Relaxed surfaces of V7SbO20 (P4/n)

Miller indices refer to the conventional cell with roughly a = 6.4 Å, c = 16.2 Å. A slab's termination, or an adsorbate's site, needn't be the most stable one. Unless it was free, the lattice is the bulk crystal's, which may come from another functional.

A (001) slab (40 O, 2 Sb and 14 V atoms), relaxed in r2SCAN+rVV10 with the first 28 atoms held:
56
Lattice="6.3943 0 0 0 6.3943 0 0 0 32.3758" pbc="T T F"
O 1.599 1.599 13.122
V 4.796 4.796 13.144
O 5.093 0.265 13.357
O 4.498 2.932 13.357
O 0.265 4.498 13.357
O 2.932 5.093 13.357
V 4.796 1.599 14.345
V 1.599 4.796 14.345
O 3.38 1.285 15.295
O 6.212 1.912 15.295
O 1.912 3.38 15.295
O 4.796 4.796 15.275
O 1.285 6.212 15.295
V 1.599 1.599 15.678
Sb 4.796 4.796 17.106
O 1.599 1.599 17.339
O 5.301 0.29 17.364
O 4.291 2.907 17.364
O 0.29 4.291 17.364
O 2.907 5.301 17.364
V 4.796 1.599 18.323
V 1.599 4.796 18.323
O 3.487 1.093 19.282
O 6.104 2.104 19.282
O 2.104 3.487 19.282
O 4.796 4.796 19.307
O 1.093 6.104 19.282
Sb 1.599 1.599 19.54
O 4.796 4.796 7.222
V 4.796 4.796 8.776
O 5.051 0.23 9.168
O 4.541 2.967 9.168
O 0.23 4.541 9.168
O 2.967 5.051 9.168
V 4.796 1.599 10.139
V 1.599 4.796 10.139
O 3.386 1.337 11.08
O 6.205 1.86 11.08
O 1.86 3.386 11.08
O 1.337 6.205 11.08
V 1.599 1.599 11.535
O 4.796 4.796 11.552
V 4.796 4.796 20.96
O 5.097 0.157 21.423
O 1.599 1.599 21.371
O 4.494 3.04 21.423
O 0.157 4.494 21.423
O 3.04 5.097 21.423
V 4.796 1.599 22.356
V 1.599 4.796 22.356
O 3.474 1.307 23.348
O 6.117 1.89 23.348
O 1.89 3.474 23.348
O 1.307 6.117 23.348
V 1.599 1.599 23.572
O 1.599 1.599 25.131

A (102) slab (120 O, 6 Sb and 42 V atoms), relaxed in r2SCAN+rVV10:
168
Lattice="6.3943 0 0 0 20.6739 0 0 0 30.9274" pbc="T T F"
O 4.715 0.78 6.993
O 4.788 4.347 7.206
O 4.747 11.501 7.562
O 4.724 14.773 7.559
O 3.158 6.157 8.279
V 4.785 5.41 8.364
O 0.045 6.094 8.39
O 3.03 16.408 8.43
V 4.873 1.251 8.471
O 0.074 2.155 8.541
O 1.561 8.274 8.626
V 4.747 15.828 8.73
O 0.191 16.038 8.679
O 1.31 18.478 8.664
O 3.257 1.926 8.993
V 1.616 6.747 8.98
V 4.78 11.909 9.068
V 1.561 16.989 9.137
O 0.023 12.707 9.323
O 3.069 12.495 9.446
O 5.178 20.53 9.434
Sb 1.566 2.456 9.669
O 4.692 4.426 9.844
O 4.874 17.619 9.773
O 4.773 7.726 9.982
O 4.941 10.452 9.982
V 1.525 12.788 10.227
O 4.541 14.78 10.179
O 1.574 4.159 10.299
O 2.898 19.627 10.563
O 1.761 6.685 10.751
Sb 4.806 19.159 10.773
O 1.246 1.132 11.027
V 4.764 8.938 10.989
O 2.911 9.323 11.024
O 1.594 14.203 11.002
O 1.837 16.891 10.977
O 0.304 19.16 11.333
O 0.192 9.026 11.433
O 1.341 11.561 11.476
V 1.633 20.174 11.536
V 4.84 4.516 11.574
V 1.58 9.872 11.885
V 4.809 14.914 11.88
O 5.158 2.915 12.047
O 6.122 5.551 11.956
O 4.783 0.186 12.104
O 3.407 5.127 12.222
V 1.592 5.685 12.215
O 6.185 15.902 12.16
O 5.118 13.36 12.385
V 1.615 16.084 12.474
O 4.35 18.187 12.46
O 4.484 8.049 12.626
O 3.382 15.532 12.619
O 4.776 10.824 12.782
O 3.044 1.991 13.106
O 2.107 20.033 13.148
V 4.81 1.43 13.202
O 1.304 4.075 13.311
O 1.629 6.765 13.378
O 1.887 9.682 13.537
O 0.207 1.556 13.599
O 2.944 12.432 13.642
O 1.608 17.348 13.59
V 4.785 12.052 13.803
O 1.282 14.6 13.782
V 1.61 2.548 13.897
O 0.25 12.07 14.111
V 4.807 18.098 14.098
V 4.78 7.877 14.282
O 6.118 19.159 14.307
V 1.582 13.079 14.409
O 5.058 6.214 14.61
O 5.252 16.543 14.641
O 4.804 3.534 14.749
O 6.186 8.745 14.717
O 4.501 0.647 14.763
Sb 1.615 19.058 14.835
O 4.774 13.751 15.06
O 3.514 18.605 15.08
O 3.412 8.397 15.152
V 1.592 8.876 15.198
O 4.503 11.053 15.358
O 1.891 2.607 15.569
V 4.802 4.784 15.729
O 2.982 5.262 15.776
O 2.88 15.728 15.848
O 1.62 20.583 15.868
Sb 4.779 15.275 16.092
O 0.208 4.914 16.211
O 1.59 10.126 16.178
O 1.893 13.012 16.165
O 1.337 7.445 16.317
O 1.142 17.79 16.286
V 4.812 0.58 16.518
V 1.614 5.783 16.645
O 0.276 15.174 16.621
O 6.144 1.59 16.817
V 1.587 16.235 16.829
V 4.784 11.112 17.031
V 1.61 1.608 17.124
O 5.113 19.733 17.146
O 3.451 1.228 17.285
O 6.188 12.104 17.328
O 4.786 16.985 17.337
O 4.507 3.978 17.391
O 4.765 6.895 17.549
O 5.09 9.585 17.616
V 1.584 12.23 17.726
O 3.351 11.669 17.822
O 4.288 14.3 17.78
O 1.618 2.835 18.145
O 1.91 5.61 18.301
O 3.013 18.802 18.308
O 1.277 0.3 18.543
O 2.044 16.146 18.468
V 4.779 18.25 18.454
V 4.802 7.975 18.713
O 2.988 8.532 18.705
O 1.611 13.474 18.823
O 0.21 18.431 18.767
O 1.236 10.744 18.881
V 4.814 3.788 19.042
O 0.272 8.108 18.971
V 1.586 19.42 19.048
V 1.555 9.143 19.353
V 4.762 14.159 19.392
O 5.054 2.099 19.451
O 6.202 4.634 19.494
O 6.09 15.173 19.594
O 3.483 4.336 19.903
V 1.631 4.722 19.938
O 5.148 12.527 19.9
O 4.8 20.13 19.925
O 4.557 17.442 19.951
O 4.634 6.975 20.176
Sb 1.588 15.175 20.155
O 3.496 14.707 20.365
O 4.821 9.5 20.628
V 4.869 0.872 20.701
O 1.853 19.553 20.748
O 1.454 3.208 20.945
O 1.621 5.934 20.945
O 1.702 9.234 21.084
O 1.521 16.715 21.154
Sb 4.828 11.203 21.258
O 3.326 1.165 21.481
O 1.216 13.804 21.493
O 6.372 0.952 21.604
V 4.833 17.344 21.79
V 1.614 1.75 21.859
V 4.778 6.913 21.947
O 3.137 11.734 21.934
O 6.203 18.296 22.249
V 1.647 18.505 22.197
O 4.833 5.385 22.302
O 5.084 15.856 22.263
O 6.32 11.505 22.386
O 6.349 7.565 22.537
V 1.522 12.409 22.456
O 3.364 17.926 22.497
O 3.236 7.503 22.649
V 1.61 8.25 22.564
O 1.647 2.158 23.365
O 1.67 19.56 23.368
O 1.606 9.312 23.721
O 1.679 12.879 23.934

A (100) slab (80 O, 4 Sb and 28 V atoms), relaxed in r2SCAN+rVV10:
112
Lattice="6.3943 0 0 0 16.2438 0 0 0 26.9836" pbc="T T F"
O 4.756 3.353 7.171
O 4.442 7.011 7.236
O 4.951 11.347 7.174
O 4.622 15.186 7.34
O 6.298 8.912 7.702
O 0.007 0.785 8.162
O 0.026 5.155 8.244
V 4.779 8.163 8.259
O 3.242 0.959 8.413
V 4.82 4.259 8.444
O 3.379 9.28 8.372
V 4.785 0.034 8.451
O 3.155 5.014 8.536
O 1.244 11.21 8.583
V 4.958 12.08 8.564
O 6.245 13.261 8.569
O 1.679 7.274 8.736
Sb 1.49 9.376 8.675
O 1.826 14.811 8.707
O 1.478 2.918 8.76
O 3.375 12.776 8.783
V 1.551 1.336 8.862
V 1.563 5.611 8.923
V 1.624 13.26 9.007
O 4.978 3.148 9.775
O 5.137 7.469 9.818
O 5.105 10.931 10.034
O 4.91 15.492 10.034
O 1.378 1.023 10.587
O 1.339 5.345 10.598
O 1.127 9.221 10.58
O 1.453 13.216 10.782
O 2.899 7.348 11.431
O 2.9 3.201 11.472
O 4.747 5.194 11.456
V 4.766 3.04 11.605
O 3.03 11.1 11.556
O 4.8 13.346 11.646
Sb 4.822 7.02 11.7
V 4.835 10.764 11.723
V 4.79 14.939 11.726
O 2.963 15.303 11.719
O 4.78 1.459 11.79
V 1.606 4.185 11.936
V 1.585 8.271 11.938
V 1.59 0.02 11.99
O 0.197 3.271 12.036
O 4.837 9.114 11.96
V 1.66 12.056 12.038
O 0.187 15.314 12.11
O 0.175 11.2 12.204
O 0.311 7.202 12.281
O 1.818 0.975 13.346
O 1.986 9.192 13.312
O 1.933 4.957 13.369
O 1.973 12.862 13.439
O 4.421 3.382 13.545
O 4.461 11.287 13.615
O 4.576 15.269 13.638
O 4.409 7.051 13.671
O 6.083 9.041 14.702
O 6.22 5.044 14.78
O 6.208 0.93 14.874
V 4.734 4.188 14.945
O 6.198 12.973 14.947
O 1.557 7.13 15.023
V 4.809 7.972 15.045
V 4.789 12.059 15.048
V 4.804 16.224 14.994
O 1.615 14.785 15.193
O 3.431 0.941 15.264
V 1.604 1.304 15.258
O 1.595 2.897 15.338
V 1.559 5.48 15.261
Sb 1.572 9.224 15.284
O 3.365 5.144 15.427
V 1.628 13.203 15.378
O 1.647 11.05 15.527
O 3.495 13.042 15.512
O 3.496 8.896 15.553
O 4.941 3.027 16.202
O 5.267 7.023 16.404
O 5.055 10.898 16.385
O 5.017 15.221 16.397
O 1.484 0.752 16.949
O 1.289 5.313 16.95
O 1.257 8.775 17.166
O 1.416 13.096 17.209
V 4.771 2.984 17.977
V 4.831 10.633 18.061
V 4.843 14.908 18.122
O 3.019 3.468 18.201
O 4.715 8.969 18.247
O 4.916 13.326 18.223
O 4.569 1.433 18.277
Sb 4.905 6.868 18.308
O 0.149 2.983 18.414
V 1.437 4.164 18.419
O 5.15 5.034 18.401
O 3.24 11.23 18.447
V 1.574 11.985 18.54
V 1.609 16.21 18.533
O 3.016 6.964 18.612
O 3.152 15.284 18.571
V 1.615 8.08 18.725
O 6.368 11.089 18.74
O 6.387 15.458 18.821
O 0.096 7.332 19.282
O 1.772 1.058 19.643
O 1.952 9.233 19.748
O 1.444 4.897 19.81
O 1.639 12.891 19.813

A (101) slab (80 O, 4 Sb and 28 V atoms), relaxed in r2SCAN+rVV10 with the first 46 atoms held:
112
Lattice="6.3943 0 0 0 17.457 0 0 0 28.4465" pbc="T T F"
O 4.796 10.64 11.666
O 1.317 14.752 11.792
O 2.987 12.577 12.126
V 4.796 12.119 12.248
O 5.093 16.977 12.157
O 1.599 3.714 12.375
O 4.482 7.966 12.527
O 6.104 5.707 12.617
O 0.21 12.37 12.649
V 4.796 4.63 12.736
V 1.599 13.358 12.736
O 1.896 9.933 12.82
Sb 1.599 5.762 13.181
O 4.796 14.614 13.23
O 1.285 1.16 13.284
O 5.301 3.258 13.602
O 3.487 5.337 13.557
O 2.932 16.404 13.615
V 4.796 16.097 13.814
O 1.599 7.466 13.852
O 4.514 11.811 14.07
V 4.796 8.332 14.193
O 0.265 16.186 14.169
O 6.129 9.36 14.278
V 1.599 17.214 14.253
O 1.88 13.734 14.376
O 4.796 0.622 14.594
V 1.599 9.449 14.633
O 1.093 4.83 14.844
O 3.462 9.142 14.832
O 2.907 2.751 14.889
O 5.109 6.929 15.162
O 1.599 10.932 15.217
Sb 4.796 2.326 15.265
O 4.498 15.612 15.626
V 1.599 3.459 15.711
V 4.796 12.187 15.711
O 0.29 2.381 15.829
O 6.185 13.175 15.797
O 1.912 0.122 15.919
O 4.796 4.374 16.071
V 1.599 13.427 16.199
O 1.301 8.568 16.289
O 3.407 12.969 16.321
O 5.077 10.794 16.655
O 1.599 14.905 16.781
O 4.991 17.329 7.045
O 1.668 3.621 7.29
O 2.994 1.287 7.617
V 4.769 1.091 8.008
O 0.152 1.577 8.058
V 1.705 2.323 8.183
O 4.764 13.602 8.173
O 4.477 3.154 8.483
O 3.072 5.545 8.733
O 1.196 7.41 8.945
Sb 4.712 4.774 9.338
O 0.229 4.89 9.386
V 4.83 14.395 9.518
O 0.034 15.305 9.46
V 1.593 6.033 9.591
O 4.587 0.373 9.659
O 3.159 15.161 9.699
O 1.895 2.629 10.006
O 4.891 6.77 10.126
V 1.56 15.648 10.272
O 3.25 8.929 10.391
O 1.542 11.014 10.417
O 1.602 17.208 10.631
O 0.058 8.845 10.838
O 5.014 13.236 10.786
V 4.796 8.269 10.861
V 1.69 9.623 11.13
O 4.299 4.22 11.15
V 4.815 0.915 11.275
O 6.197 1.925 11.321
O 1.98 6.243 11.296
V 1.624 2.223 11.661
O 3.395 1.672 11.874
O 2.999 6.416 16.573
V 4.77 5.865 16.785
O 0.197 6.164 17.125
O 4.415 1.845 17.151
V 1.579 7.174 17.172
O 2.095 3.868 17.296
V 4.705 15.922 17.317
O 6.336 16.701 17.608
V 1.598 17.276 17.586
O 1.38 12.309 17.661
O 4.792 8.338 17.815
O 4.853 14.532 18.029
O 3.144 16.616 18.055
V 4.834 9.897 18.175
O 1.503 1.318 18.32
O 4.499 5.459 18.441
O 3.235 10.385 18.748
O 1.807 7.715 18.787
V 4.801 2.055 18.856
V 1.565 11.151 18.928
O 6.36 10.241 18.987
O 6.166 3.198 19.06
Sb 1.682 3.314 19.109
O 5.198 0.678 19.502
O 3.322 2.544 19.713
O 1.918 4.934 19.964
V 4.689 5.766 20.263
O 1.63 11.944 20.273
O 6.242 6.512 20.388
V 1.626 6.997 20.438
O 3.4 6.802 20.83
O 4.726 4.467 21.157
O 1.403 8.216 21.401
